Relaxed surfaces of Ta2O5 (Fm-3m)

Miller indices refer to the conventional cell with roughly a = 15.8 Å. A slab's termination, or an adsorbate's site, needn't be the most stable one. Unless it was free, the lattice is the bulk crystal's, which may come from another functional.

A (111) slab (60 O and 24 Ta atoms), relaxed in r2SCAN with the first 45 atoms held:
84
Lattice="11.2053 0 0 -5.6026 9.7041 0 0 0 33.1981" pbc="T T F"
Ta 1.857 1.072 11.761
Ta 9.348 1.072 11.761
Ta 5.603 7.559 11.761
O 3.136 0.326 12.988
O 8.069 0.326 12.988
O 1.85 2.553 12.988
O 9.355 2.553 12.988
O 4.316 6.825 12.988
O 6.889 6.825 12.988
O 0 3.621 14.499
O -2.466 7.893 14.499
O 2.466 7.893 14.499
Ta 3.715 0 14.794
O 5.603 0 14.794
Ta 7.491 0 14.794
Ta -1.857 3.217 14.794
Ta 1.857 3.217 14.794
O -2.801 4.852 14.794
O 2.801 4.852 14.794
Ta -3.745 6.487 14.794
Ta 3.745 6.487 14.794
O 3.136 1.811 15.089
O 8.069 1.811 15.089
O 5.603 6.083 15.089
O -1.286 2.879 16.599
O 1.286 2.879 16.599
O -3.753 7.151 16.599
O 3.753 7.151 16.599
O -2.466 9.379 16.599
O 2.466 9.379 16.599
Ta 0 2.145 17.827
Ta -3.745 8.632 17.827
Ta 3.745 8.632 17.827
O 1.286 0.743 18.11
O 9.919 0.743 18.11
O 5.603 8.219 18.11
O 0 3.235 19.368
O -2.801 8.087 19.368
O 2.801 8.087 19.368
O -1.286 5.727 20.627
O 1.286 5.727 20.627
O 0 7.955 20.627
Ta 0 4.325 20.91
Ta -1.857 7.542 20.91
Ta 1.857 7.542 20.91
O 3.031 1.749 7.282
O 8.175 1.751 7.282
O 5.601 6.204 7.282
O 5.603 1.495 8.739
Ta 3.829 2.21 8.725
Ta 7.377 2.211 8.725
O 4.096 4.104 8.739
O 7.109 4.105 8.739
Ta 5.602 5.283 8.725
O 2.819 1.627 10.241
O 8.387 1.628 10.241
O 5.602 6.45 10.241
O 0 1.488 11.478
O -4.314 8.96 11.478
O 4.314 8.96 11.478
O -1.507 3.298 21.847
O 3.5 6.75 21.847
O -1.993 9.36 21.847
O 1.017 3.841 22.368
O -2.785 6.903 22.368
O 1.768 8.665 22.368
Ta 3.664 0.113 23.618
Ta 9.275 3.117 23.618
Ta 3.868 6.474 23.618
O 8.306 1.511 23.898
O 2.758 1.755 23.898
O 5.744 6.438 23.898
O 5.478 0.096 24.017
O 8.383 4.696 24.017
O 2.947 4.912 24.017
Ta 1.737 3.35 24.293
Ta -3.57 6.525 24.293
Ta 1.833 9.534 24.293
O -0.278 3.008 24.396
O 3.137 7.959 24.396
O -2.859 8.441 24.396
O 1.779 3.509 26.005
O -3.453 6.409 26.005
O 1.674 9.49 26.005

A (210) slab (90 O and 36 Ta atoms), relaxed in r2SCAN with the first 50 atoms held:
126
Lattice="15.8467 0 0 -7.9233 17.7171 0 0 0 25.5303" pbc="T T F"
O -1.308 10.402 10.832
O 1.308 10.402 10.832
Ta 7.923 5.912 11.013
O -3.962 8.859 10.993
O 3.962 8.859 10.993
Ta 0 11.805 10.974
O -1.308 3.382 11.222
O 1.308 3.382 11.222
O 6.615 7.315 11.155
O 9.232 7.315 11.155
O -4.796 15.962 11.578
O 4.796 15.962 11.578
O 6.615 4.875 11.968
O 9.232 4.875 11.968
Ta 2.627 2.349 12.168
Ta 13.22 2.349 12.168
Ta 5.297 8.262 12.187
Ta 10.55 8.262 12.187
Ta 7.923 14.193 12.168
O 6.615 9.655 12.325
O 9.232 9.655 12.325
O 3.127 0.585 12.749
O 12.719 0.585 12.749
O 3.962 3.543 12.765
O 11.885 3.543 12.765
O 4.796 6.502 12.782
O 11.05 6.502 12.782
O 0 12.402 12.765
O 7.923 12.402 12.765
O -6.615 15.149 13.205
O 6.615 15.149 13.205
Ta -5.297 16.542 13.343
Ta 5.297 16.542 13.343
Ta 5.297 4.737 13.362
Ta 10.55 4.737 13.362
Ta 7.923 10.611 13.362
O 1.308 2.212 13.562
O 14.538 2.212 13.562
O 4.796 8.842 13.952
O 11.05 8.842 13.952
O 6.615 3.705 14.308
O 9.232 3.705 14.308
O -6.615 17.489 14.375
O 6.615 17.489 14.375
Ta 0 1.175 14.517
O -3.962 15.945 14.537
O 3.962 15.945 14.537
Ta 0 12.999 14.556
O -1.308 14.402 14.698
O 1.308 14.402 14.698
O 2.498 12.855 7.079
O 12.744 1.209 7.499
O -1.973 12.952 7.465
O 7.687 17.561 8.201
O -6.609 14.888 8.325
O 6.339 14.332 8.516
O -1.41 8.381 8.575
O 1.26 8.385 8.6
Ta 2.683 12.424 8.728
Ta 7.611 15.659 8.696
O 1.748 2.585 8.815
Ta 13.671 0.748 8.866
O 3.1 10.566 8.886
O -0.655 2.067 9.029
O -3.16 10.785 9.035
Ta -2.77 12.672 8.957
O 5.494 16.553 9.129
O -5.456 17.074 9.091
Ta 1.283 0.836 9.154
O -3.989 14.139 9.307
O -0.08 5.407 9.365
O 7.92 5.358 9.368
Ta -0.059 7.315 9.683
O 1.044 12.69 9.671
O 3.724 13.744 9.653
Ta 0.043 3.582 9.937
Ta -2.41 9.22 9.932
Ta -5.393 15.194 9.933
Ta 2.347 9.125 9.972
Ta 5.183 14.818 10.117
O -1.462 12.866 10.309
O 12.903 1.598 10.381
O 7.814 15.816 10.517
O -1.388 7.738 10.92
O 1.34 7.656 10.912
O 9.424 13.928 10.857
O 1.331 0.964 10.953
O 6.296 13.706 11.07
O 6.296 11.098 14.46
O 9.255 6.123 14.577
O -1.388 17.066 14.61
O 1.34 17.148 14.619
O 9.424 10.876 14.673
O 7.814 8.988 15.013
O 4.98 5.489 15.15
O -1.462 11.938 15.221
Ta 5.183 9.986 15.413
Ta 7.966 3.505 15.594
Ta 10.454 9.61 15.597
Ta -2.41 15.584 15.598
Ta 2.347 15.679 15.558
Ta -0.059 17.489 15.847
O 3.724 11.06 15.877
O 1.044 12.114 15.859
O -0.003 1.728 16.162
O 7.843 1.68 16.166
O -3.989 10.665 16.223
Ta 9.207 6.25 16.377
O 10.391 7.73 16.439
O 5.494 8.251 16.401
O 7.268 5.02 16.501
O -3.16 14.018 16.495
Ta -2.77 12.132 16.574
O 3.1 14.238 16.645
O 9.672 4.502 16.715
Ta 5.748 6.339 16.664
Ta 7.611 9.145 16.835
Ta 2.683 12.38 16.803
O 1.26 16.419 16.931
O 6.339 10.472 17.015
O -1.41 16.423 16.955
O 9.238 9.916 17.205
O 7.687 7.243 17.329
O 4.821 5.878 18.031
O -1.973 11.852 18.065
O 2.498 11.949 18.451

A (111) slab (60 O and 24 Ta atoms), relaxed in r2SCAN with the first 42 atoms held:
84
Lattice="11.2053 0 0 -5.6026 9.7041 0 0 0 31.9396" pbc="T T F"
O 0 3.621 11.73
O -2.466 7.893 11.73
O 2.466 7.893 11.73
Ta 3.715 0 12.025
O 5.603 0 12.025
Ta 7.491 0 12.025
Ta -1.857 3.217 12.025
Ta 1.857 3.217 12.025
O -2.801 4.852 12.025
O 2.801 4.852 12.025
Ta -3.745 6.487 12.025
Ta 3.745 6.487 12.025
O 3.136 1.811 12.319
O 8.069 1.811 12.319
O 5.603 6.083 12.319
O -1.286 2.879 13.83
O 1.286 2.879 13.83
O -3.753 7.151 13.83
O 3.753 7.151 13.83
O -2.466 9.379 13.83
O 2.466 9.379 13.83
Ta 0 2.145 15.058
Ta -3.745 8.632 15.058
Ta 3.745 8.632 15.058
O 1.286 0.743 15.341
O 9.919 0.743 15.341
O 5.603 8.219 15.341
O 0 3.235 16.599
O -2.801 8.087 16.599
O 2.801 8.087 16.599
O -1.286 5.727 17.858
O 1.286 5.727 17.858
O 0 7.955 17.858
Ta 0 4.325 18.141
Ta -1.857 7.542 18.141
Ta 1.857 7.542 18.141
O -1.286 3.591 19.368
O 1.286 3.591 19.368
O -3.136 6.795 19.368
O 3.136 6.795 19.368
O -1.85 9.023 19.368
O 1.85 9.023 19.368
O 2.804 1.619 7.548
O 8.402 1.619 7.548
O 5.603 6.467 7.548
O 0 1.536 8.579
O -4.273 8.936 8.579
O 4.273 8.936 8.579
Ta 1.864 1.076 8.922
Ta 9.341 1.076 8.922
Ta 5.603 7.552 8.922
O 3.125 0.302 10.261
O 8.08 0.302 10.261
O 1.824 2.555 10.261
O 9.381 2.555 10.261
O 4.302 6.846 10.261
O 6.904 6.846 10.261
O 5.603 0.4 20.946
O 3.148 4.652 20.946
O 8.058 4.652 20.946
Ta -1.831 3.242 21.152
Ta 1.831 3.242 21.152
Ta -3.711 6.497 21.152
Ta 3.711 6.497 21.152
Ta -1.879 9.669 21.152
Ta 1.879 9.669 21.152
O 2.847 1.644 21.253
O 8.358 1.644 21.253
O 5.603 6.416 21.253
O 0 2.669 21.391
O -3.292 8.37 21.391
O 3.292 8.37 21.391
O -1.581 4.043 22.907
O 1.581 4.043 22.907
O -2.892 6.313 22.907
O 2.892 6.313 22.907
O -1.311 9.052 22.907
O 1.311 9.052 22.907
Ta -1.532 5.585 24.035
Ta 1.532 5.585 24.035
Ta 0 8.238 24.035
O 0 4.877 24.979
O -1.379 7.266 24.979
O 1.379 7.266 24.979

A (110) slab (60 O and 24 Ta atoms), relaxed in r2SCAN with the first 31 atoms held:
84
Lattice="11.2053 0 0 0 15.8467 0 0 0 24.8191" pbc="T T F"
O 2.801 3.962 10.251
O 8.404 3.962 10.251
O 2.801 11.885 10.251
O 8.404 11.885 10.251
O 4.316 6.615 10.586
O 6.889 6.615 10.586
O 4.316 9.232 10.586
O 6.889 9.232 10.586
Ta 1.857 2.627 11.195
Ta 9.348 2.627 11.195
O 0 3.127 11.203
Ta 5.603 7.923 11.165
O 0 12.719 11.203
Ta 1.857 13.22 11.195
Ta 9.348 13.22 11.195
O 3.136 1.308 11.766
O 8.069 1.308 11.766
O 3.136 14.538 11.766
O 8.069 14.538 11.766
Ta 3.715 0 13.053
O 5.603 0 13.053
Ta 7.491 0 13.053
O 1.85 3.127 13.053
O 9.355 3.127 13.053
O 5.603 7.923 13.053
O 1.85 12.719 13.053
O 9.355 12.719 13.053
O 3.136 1.308 14.339
O 8.069 1.308 14.339
O 3.136 14.538 14.339
O 8.069 14.538 14.339
O 0 0 7.605
O 3.263 6.526 7.848
O 7.943 6.526 7.848
O 3.263 9.32 7.848
O 7.943 9.32 7.848
O 0 7.923 8.059
Ta 1.845 7.923 8.664
Ta 9.36 7.923 8.664
O 5.603 4.989 9.003
O 5.603 10.857 9.003
Ta 0 0 9.33
Ta 3.667 5.462 9.311
Ta 7.538 5.462 9.311
Ta 3.667 10.384 9.311
Ta 7.538 10.384 9.311
O 1.899 6.52 9.844
O 9.306 6.52 9.844
O 1.899 9.326 9.844
O 9.306 9.326 9.844
O 1.327 1.357 9.929
O 9.878 1.357 9.929
O 1.327 14.49 9.929
O 9.878 14.49 9.929
Ta 1.861 2.624 14.858
Ta 9.344 2.624 14.858
O 0 3.069 14.91
Ta 5.603 7.923 14.932
O 0 12.778 14.91
Ta 1.861 13.222 14.858
Ta 9.344 13.222 14.858
O 4.289 6.63 15.489
O 6.916 6.63 15.489
O 4.289 9.217 15.489
O 6.916 9.217 15.489
O 2.777 3.924 15.857
O 8.429 3.924 15.857
O 2.777 11.922 15.857
O 8.429 11.922 15.857
O 1.271 1.27 16.207
O 9.935 1.27 16.207
O 1.271 14.577 16.207
O 9.935 14.577 16.207
Ta 0 0 16.75
Ta 3.874 5.23 16.699
Ta 7.331 5.23 16.699
Ta 3.874 10.617 16.699
Ta 7.331 10.617 16.699
O 5.603 4.567 17.178
O 5.603 11.28 17.178
O 3.099 5.864 18.096
O 8.107 5.864 18.096
O 3.099 9.982 18.096
O 8.107 9.982 18.096

A (221) slab (120 O and 48 Ta atoms), relaxed in r2SCAN with the first 56 atoms held:
168
Lattice="11.2053 0 0 0 33.6158 0 0 0 25.4644" pbc="T T F"
O 5.603 11.669 11.266
O 4.316 26.557 11.291
O 6.889 26.557 11.291
Ta 3.715 0 11.412
O 5.603 0 11.412
Ta 7.491 0 11.412
Ta 3.745 11.195 11.426
Ta 7.46 11.195 11.426
O 0 16.808 11.412
Ta 3.745 22.421 11.397
Ta 7.46 22.421 11.397
O 4.316 7.059 11.532
O 6.889 7.059 11.532
O 5.603 21.946 11.557
O 0 3.565 12.114
O 3.136 1.662 12.188
O 8.069 1.662 12.188
O 4.316 24.09 12.164
O 6.889 24.09 12.164
Ta 1.857 3.096 12.287
Ta 9.348 3.096 12.287
Ta 5.603 25.516 12.273
O 2.466 10.142 12.404
O 8.739 10.142 12.404
O 1.85 30.668 12.454
O 9.355 30.668 12.454
O 2.801 4.669 12.732
O 8.404 4.669 12.732
O 2.801 21.477 12.732
O 8.404 21.477 12.732
O 3.753 12.286 13.01
O 7.453 12.286 13.01
O 3.136 32.811 13.06
O 8.069 32.811 13.06
Ta 3.745 6.242 13.177
Ta 7.46 6.242 13.177
Ta 0 17.437 13.192
O 2.466 7.676 13.276
O 8.739 7.676 13.276
O 1.286 18.863 13.301
O 9.919 18.863 13.301
O 5.603 5.773 13.351
O 1.286 2.279 13.932
O 9.919 2.279 13.932
O 0 21.007 13.907
Ta 1.857 31.759 14.038
Ta 9.348 31.759 14.038
O 0 9.338 14.053
Ta 1.888 9.338 14.053
Ta 9.317 9.338 14.053
Ta 1.857 20.533 14.067
Ta 9.348 20.533 14.067
O 5.603 26.146 14.053
O 1.286 16.397 14.173
O 9.919 16.397 14.173
O 0 31.284 14.198
O 8.067 20.995 6.827
O 2.66 12.184 7.082
O 5.534 22.565 7.373
O 3.6 3.138 7.683
Ta 7.451 22.239 7.834
O 2.723 23.567 7.845
O 8.656 23.661 7.843
O 8.99 13.998 7.866
Ta 3.799 22.159 7.873
O 10.482 0.088 8.074
O 1.796 0.693 8.223
O 7.832 26.043 8.444
O 0.012 12.153 8.504
Ta 1.852 12.699 8.519
O 3.251 26.12 8.48
O 1.854 14.556 8.598
O 1.337 31.215 8.673
Ta 2.854 2.159 8.899
O 5.616 7.538 8.874
O 0.017 24.854 8.909
Ta 0.782 32.959 9.072
Ta 9.79 13.237 9.191
O 1.609 17.344 9.228
Ta 9.311 24.928 9.274
O 5.572 27.78 9.321
Ta 9.792 1.381 9.369
Ta 1.878 25.008 9.369
O 3.809 21.544 9.6
O 7.408 21.628 9.645
O 8.136 0.679 9.696
O 4.055 1.014 9.748
Ta 3.747 27.44 9.79
Ta 7.537 27.368 9.775
O 8.351 29.086 9.899
Ta 1.211 15.782 10.035
O 2.758 12.071 10.123
O 10.748 14.548 10.1
O 2.839 29.102 10.074
O 9.494 3.006 10.241
O 1.966 3.096 10.302
O 8.496 12.225 10.264
O 9.285 26.463 10.32
O 10.913 31.796 10.431
O 11.067 0.71 10.48
Ta 5.62 8.144 10.487
O 2.416 23.559 10.506
O 8.825 23.62 10.544
O 1.872 26.397 10.491
O 8.134 31.932 10.527
O 2.304 32.613 10.498
O 4.26 9.593 10.635
O 6.961 9.605 10.574
O 11.167 29.361 10.602
Ta 1.458 30.418 10.597
Ta 9.435 30.562 10.677
O 2.457 15.462 11.264
O 8.06 27.492 14.2
Ta 3.832 12.391 14.787
O 9.863 33.36 14.829
O 2.531 11.022 14.938
Ta 7.061 12.536 14.867
O 5.564 13.593 14.862
O 3.222 19.333 14.921
O 1.359 33.349 14.89
Ta 0.018 1.194 14.978
O 5.465 8.628 14.985
O 7.907 10.34 14.966
O 5.311 11.158 15.033
O 7.474 16.557 14.973
O 8.018 19.394 14.959
O 3.682 16.49 15.145
O 7.569 6.242 15.163
O 3.891 6.332 15.224
O 2.893 30.728 15.201
O 8.361 30.883 15.342
O 8.441 13.851 15.39
Ta 6.814 27.172 15.429
O 5.145 28.405 15.365
O 2.748 13.867 15.566
O 9.657 8.323 15.717
Ta 9.35 15.514 15.674
Ta 1.935 15.586 15.689
O 2.534 8.659 15.768
O 1.805 21.326 15.819
O 9.412 21.41 15.865
Ta 4.189 7.957 16.096
O 11.175 15.173 16.143
Ta 7.481 17.945 16.095
Ta 3.708 18.026 16.19
O 7.211 25.61 16.236
Ta 4.187 29.716 16.273
Ta 6.384 9.994 16.393
O 0.013 1.8 16.591
Ta 8.456 7.178 16.565
O 5.62 18.099 16.556
O 6.939 11.738 16.791
O 7.457 28.398 16.866
Ta 7.455 30.255 16.946
O 8.854 16.833 16.984
O 2.229 16.911 17.02
O 5.615 30.8 16.96
O 7.398 8.645 17.241
O 4.88 9.25 17.391
O 3.054 19.293 17.622
O 8.326 19.386 17.619
Ta 1.848 20.714 17.63
Ta 9.402 20.795 17.591
O 3.388 28.956 17.599
O 9.202 6.2 17.781
O 11.136 20.389 18.092
O 8.262 30.77 18.382
O 2.464 21.958 18.638

A (221) slab (120 O and 48 Ta atoms), relaxed in r2SCAN with the first 56 atoms held:
168
Lattice="11.2053 0 0 0 33.6158 0 0 0 25.4644" pbc="T T F"
O 5.603 11.669 11.266
O 4.316 26.557 11.291
O 6.889 26.557 11.291
Ta 3.715 0 11.412
O 5.603 0 11.412
Ta 7.491 0 11.412
Ta 3.745 11.195 11.426
Ta 7.46 11.195 11.426
O 0 16.808 11.412
Ta 3.745 22.421 11.397
Ta 7.46 22.421 11.397
O 4.316 7.059 11.532
O 6.889 7.059 11.532
O 5.603 21.946 11.557
O 0 3.565 12.114
O 3.136 1.662 12.188
O 8.069 1.662 12.188
O 4.316 24.09 12.164
O 6.889 24.09 12.164
Ta 1.857 3.096 12.287
Ta 9.348 3.096 12.287
Ta 5.603 25.516 12.273
O 2.466 10.142 12.404
O 8.739 10.142 12.404
O 1.85 30.668 12.454
O 9.355 30.668 12.454
O 2.801 4.669 12.732
O 8.404 4.669 12.732
O 2.801 21.477 12.732
O 8.404 21.477 12.732
O 3.753 12.286 13.01
O 7.453 12.286 13.01
O 3.136 32.811 13.06
O 8.069 32.811 13.06
Ta 3.745 6.242 13.177
Ta 7.46 6.242 13.177
Ta 0 17.437 13.192
O 2.466 7.676 13.276
O 8.739 7.676 13.276
O 1.286 18.863 13.301
O 9.919 18.863 13.301
O 5.603 5.773 13.351
O 1.286 2.279 13.932
O 9.919 2.279 13.932
O 0 21.007 13.907
Ta 1.857 31.759 14.038
Ta 9.348 31.759 14.038
O 0 9.338 14.053
Ta 1.888 9.338 14.053
Ta 9.317 9.338 14.053
Ta 1.857 20.533 14.067
Ta 9.348 20.533 14.067
O 5.603 26.146 14.053
O 1.286 16.397 14.173
O 9.919 16.397 14.173
O 0 31.284 14.198
O 8.083 20.999 6.829
O 2.656 12.185 7.074
O 5.55 22.573 7.366
O 3.6 3.14 7.684
O 8.98 13.981 7.849
Ta 7.46 22.242 7.834
O 2.721 23.588 7.846
O 8.661 23.668 7.844
Ta 3.812 22.187 7.883
O 10.482 0.091 8.075
O 1.795 0.696 8.224
O 7.832 26.048 8.446
O 0.01 12.148 8.505
Ta 1.849 12.692 8.516
O 3.257 26.127 8.478
O 1.847 14.547 8.608
O 1.336 31.218 8.672
Ta 2.853 2.161 8.9
O 5.615 7.538 8.872
O 0.019 24.858 8.913
Ta 0.781 32.96 9.072
Ta 9.782 13.233 9.181
O 1.698 17.315 9.308
Ta 9.312 24.932 9.277
O 5.573 27.785 9.325
Ta 9.792 1.382 9.369
Ta 1.881 25.008 9.366
O 3.808 21.546 9.603
O 7.413 21.63 9.646
O 8.135 0.681 9.697
O 4.054 1.017 9.749
Ta 3.746 27.441 9.791
Ta 7.536 27.371 9.776
O 8.353 29.091 9.896
O 2.759 12.058 10.115
O 10.727 14.553 10.086
Ta 1.216 15.752 10.071
O 2.838 29.108 10.074
O 9.492 3.008 10.243
O 1.966 3.097 10.303
O 8.492 12.222 10.259
O 9.285 26.47 10.321
O 10.911 31.799 10.429
O 11.067 0.714 10.481
Ta 5.62 8.143 10.488
O 2.413 23.564 10.509
O 8.826 23.624 10.546
O 1.878 26.404 10.484
O 8.133 31.935 10.528
O 2.304 32.615 10.498
O 4.262 9.59 10.638
O 6.96 9.601 10.576
O 11.166 29.364 10.601
Ta 1.459 30.419 10.595
Ta 9.434 30.563 10.677
O 2.413 15.346 11.32
O 8.016 27.607 14.144
Ta 3.832 12.391 14.788
O 9.865 33.363 14.826
O 2.531 11.019 14.936
Ta 7.062 12.535 14.869
O 5.563 13.589 14.864
O 3.223 19.329 14.918
O 1.357 33.352 14.888
Ta 0.017 1.194 14.976
O 5.464 8.624 14.983
O 7.907 10.338 14.966
O 5.309 11.155 15.036
O 7.481 16.549 14.981
O 8.016 19.389 14.956
O 3.682 16.484 15.144
O 7.569 6.24 15.161
O 3.889 6.33 15.221
O 2.889 30.732 15.206
O 8.362 30.895 15.35
O 8.44 13.846 15.391
Ta 6.818 27.202 15.393
O 5.124 28.4 15.378
O 2.75 13.862 15.568
O 9.657 8.321 15.715
Ta 9.348 15.513 15.674
Ta 1.933 15.582 15.688
O 2.533 8.657 15.767
O 1.81 21.323 15.819
O 9.411 21.407 15.861
Ta 4.189 7.955 16.095
O 11.175 15.168 16.14
Ta 7.484 17.945 16.099
Ta 3.71 18.022 16.187
O 7.3 25.638 16.157
Ta 4.179 29.721 16.284
Ta 6.384 9.993 16.393
O 0.012 1.8 16.593
Ta 8.456 7.176 16.564
O 5.621 18.096 16.551
O 6.939 11.735 16.793
O 7.45 28.407 16.857
Ta 7.452 30.262 16.948
O 8.86 16.826 16.987
O 2.229 16.906 17.018
O 5.612 30.805 16.96
O 7.398 8.642 17.24
O 4.879 9.246 17.39
O 3.059 19.285 17.621
O 8.323 19.365 17.619
Ta 1.858 20.711 17.631
Ta 9.415 20.766 17.581
O 3.377 28.973 17.615
O 9.203 6.198 17.78
O 11.152 20.38 18.098
O 8.259 30.769 18.39
O 2.48 21.955 18.635
